Relaxed crystal structures

Zr48Ge16C (P2), no spin, relaxed in r2SCAN:
{"group": "P2", "cell": {"a": 11.121, "b": 10.986, "c": 11.129, "beta": 89.85}, "sites": [["Zr", "2e", 0.8177, 0.1212, 0.782], ["Zr", "2e", 0.8176, 0.6264, 0.7807], ["Zr", "2e", 0.7854, 0.375, 0.1763], ["Zr", "2e", 0.7834, 0.8769, 0.1813], ["Zr", "2e", 0.6758, 0.3825, 0.7122], ["Zr", "2e", 0.6799, 0.8821, 0.7151], ["Zr", "2e", 0.7173, 0.1333, 0.3191], ["Zr", "2e", 0.7149, 0.6339, 0.3214], ["Zr", "2e", 0.473, 0.0187, 0.8598], ["Zr", "2e", 0.4705, 0.5191, 0.8593], ["Zr", "2e", 0.8609, 0.2683, 0.5275], ["Zr", "2e", 0.8603, 0.7676, 0.528], ["Zr", "2e", 0.0282, 0.4896, 0.6383], ["Zr", "2e", 0.0266, 0.9883, 0.6388], ["Zr", "2e", 0.6397, 0.2399, 0.9718], ["Zr", "2e", 0.6392, 0.7413, 0.9708], ["Zr", "2e", 0.9087, 0.3555, 0.8873], ["Zr", "2e", 0.9179, 0.8635, 0.8932], ["Zr", "2e", 0.8933, 0.1104, 0.0816], ["Zr", "2e", 0.8857, 0.6197, 0.0826], ["Zr", "2e", 0.5806, 0.1433, 0.6065], ["Zr", "2e", 0.5816, 0.6451, 0.6072], ["Zr", "2e", 0.6075, 0.3959, 0.4175], ["Zr", "2e", 0.6067, 0.8967, 0.4172], ["Ge", "2e", 0.4558, 0.2726, 0.7951], ["Ge", "2e", 0.4576, 0.773, 0.7957], ["Ge", "2e", 0.7953, 0.0222, 0.5407], ["Ge", "2e", 0.7954, 0.522, 0.5415], ["Ge", "2e", 0.0409, 0.2341, 0.7047], ["Ge", "2e", 0.0419, 0.7348, 0.7045], ["Ge", "2e", 0.6998, 0.4861, 0.9557], ["Ge", "2e", 0.7034, 0.9859, 0.9583], ["C", "1a", 0, 0.4829, 0]]}

Zr36H (P3m1), no spin, relaxed in r2SCAN:
{"group": "P3m1", "cell": {"a": 9.749, "c": 10.324}, "sites": [["Zr", "1a", 0, 0, -0.0073], ["Zr", "1b", "1/3", "2/3", -0.003], ["Zr", "1c", "2/3", "1/3", 0], ["Zr", "6e", 0.3331, -0.0012, 0.0026], ["Zr", "1a", 0, 0, 0.5088], ["Zr", "1b", "1/3", "2/3", 0.5006], ["Zr", "1c", "2/3", "1/3", 0.5052], ["Zr", "6e", 0.3346, 0.0004, 0.501], ["Zr", "3d", 0.1117, 0.8883, 0.2561], ["Zr", "3d", 0.4432, 0.5568, 0.251], ["Zr", "3d", 0.7759, 0.2241, 0.2525], ["Zr", "3d", 0.1146, 0.8854, 0.7521], ["Zr", "3d", 0.4462, 0.5538, 0.7509], ["Zr", "3d", 0.78, 0.22, 0.7527], ["H", "1a", 0, 0, 0.1892]]}

Zr3Ge (P42/n), relaxed in LDA:
{"group": "P4_2/n", "origin": 2, "cell": {"a": 10.888, "c": 5.358}, "sites": [["Zr", "8g", 0.0343, 0.5695, 0.2444], ["Zr", "8g", 0.11, 0.2247, 0.0292], ["Zr", "8g", 0.1448, 0.6682, 0.7146], ["Ge", "8g", 0.045, 0.2092, 0.5367]]}
